Relaxed crystal structures

LuZnAsO (P4/nmm), relaxed in HSE06:
{"group": "P4/nmm", "origin": 2, "cell": {"a": 3.905, "c": 8.822}, "sites": [["Lu", "2c", 0.25, 0.25, 0.382], ["Zn", "2a", 0.75, 0.25, 0], ["As", "2c", 0.25, 0.25, 0.8153], ["O", "2b", 0.75, 0.25, 0.5]]}

Mg3ZnO4 (R-3m), relaxed in HSE06:
{"group": "R-3m", "cell": {"a": 2.986, "c": 29.21}, "sites": [["Zn", "3a", 0, 0, 0], ["Mg", "3b", 0, 0, 0.5], ["Mg", "6c", 0, 0, 0.2497], ["O", "6c", 0, 0, 0.1252], ["O", "6c", 0, 0, 0.3763]]}

MgZnSi2N4 (Pc), relaxed in HSE06:
{"group": "Pn", "cell": {"a": 6.353, "b": 5.25, "c": 5.003, "beta": 90.08}, "sites": [["Zn", "2a", 0.624, 0.8341, 0], ["Mg", "2a", 0.3767, 0.667, 0.4941], ["Si", "2a", 0.1255, 0.8228, 0.0033], ["Si", "2a", 0.8749, 0.6809, 0.5032], ["N", "2a", 0.0957, 0.8051, 0.3491], ["N", "2a", 0.9025, 0.7006, 0.8497], ["N", "2a", 0.655, 0.8592, 0.4087], ["N", "2a", 0.3464, 0.6405, 0.9133]]}

Mg5Zn2O7 (C2/m), relaxed in HSE06:
{"group": "C2/m", "cell": {"a": 9.896, "b": 2.989, "c": 8.957, "beta": 95.71}, "sites": [["Mg", "2a", 0, 0, 0], ["Mg", "4i", 0.8577, 0, 0.4271], ["Mg", "4i", 0.5732, 0, 0.2872], ["Zn", "4i", 0.7135, 0, 0.857], ["O", "4i", 0.9324, 0, 0.2162], ["O", "4i", 0.7856, 0, 0.6404], ["O", "4i", 0.6398, 0, 0.072], ["O", "2d", 0.5, 0, 0.5]]}

ZnBeGeSiN4 (Pc), relaxed in HSE06:
{"group": "Pn", "cell": {"a": 6.081, "b": 5.197, "c": 4.919, "beta": 90.14}, "sites": [["Zn", "2a", 0.625, 0.8379, 0], ["Be", "2a", 0.3732, 0.6664, 0.5024], ["Si", "2a", 0.1246, 0.8227, 0.0014], ["Ge", "2a", 0.8736, 0.6618, 0.501], ["N", "2a", 0.1308, 0.7961, 0.3559], ["N", "2a", 0.8982, 0.6541, 0.8786], ["N", "2a", 0.6196, 0.8509, 0.4129], ["N", "2a", 0.3501, 0.6666, 0.8614]]}

Mg8Zn3O11 (R-3m), relaxed in HSE06:
{"group": "R-3m", "cell": {"a": 2.988, "c": 80.342}, "sites": [["Zn", "3a", 0, 0, 0], ["Zn", "6c", 0, 0, 0.4545], ["Mg", "6c", 0, 0, 0.3637], ["Mg", "6c", 0, 0, 0.2728], ["Mg", "6c", 0, 0, 0.0907], ["Mg", "6c", 0, 0, 0.1818], ["O", "6c", 0, 0, 0.3177], ["O", "6c", 0, 0, 0.0455], ["O", "6c", 0, 0, 0.409], ["O", "6c", 0, 0, 0.2278], ["O", "6c", 0, 0, 0.1368], ["O", "3b", 0, 0, 0.5]]}

Mg5Zn2O7 (C2/m), relaxed in HSE06:
{"group": "C2/m", "cell": {"a": 9.452, "b": 4.22, "c": 6.677, "beta": 98.04}, "sites": [["Mg", "2a", 0, 0, 0], ["Mg", "4i", 0.858, 0, 0.5725], ["Mg", "4i", 0.2859, 0, 0.8584], ["Zn", "4i", 0.4277, 0, 0.2872], ["O", "4i", 0.2107, 0, 0.1399], ["O", "4i", 0.6467, 0, 0.4267], ["O", "4i", 0.0714, 0, 0.7131], ["O", "2b", 0, 0.5, 0]]}

Mg5Zn2O7 (Cmc21), relaxed in HSE06:
{"group": "Cmc2_1", "cell": {"a": 22.859, "b": 5.655, "c": 5.127}, "sites": [["Mg", "4a", 0, 0.3345, 0], ["Zn", "8b", 0.1429, 0.3322, -0.0033], ["Mg", "8b", 0.2858, 0.3323, -0.0013], ["Mg", "8b", 0.4284, 0.3318, -0.0015], ["O", "4a", 0, 0.3333, 0.3866], ["O", "8b", 0.1429, 0.3323, 0.3864], ["O", "8b", 0.2852, 0.3354, 0.3847], ["O", "8b", 0.4292, 0.3352, 0.3851]]}
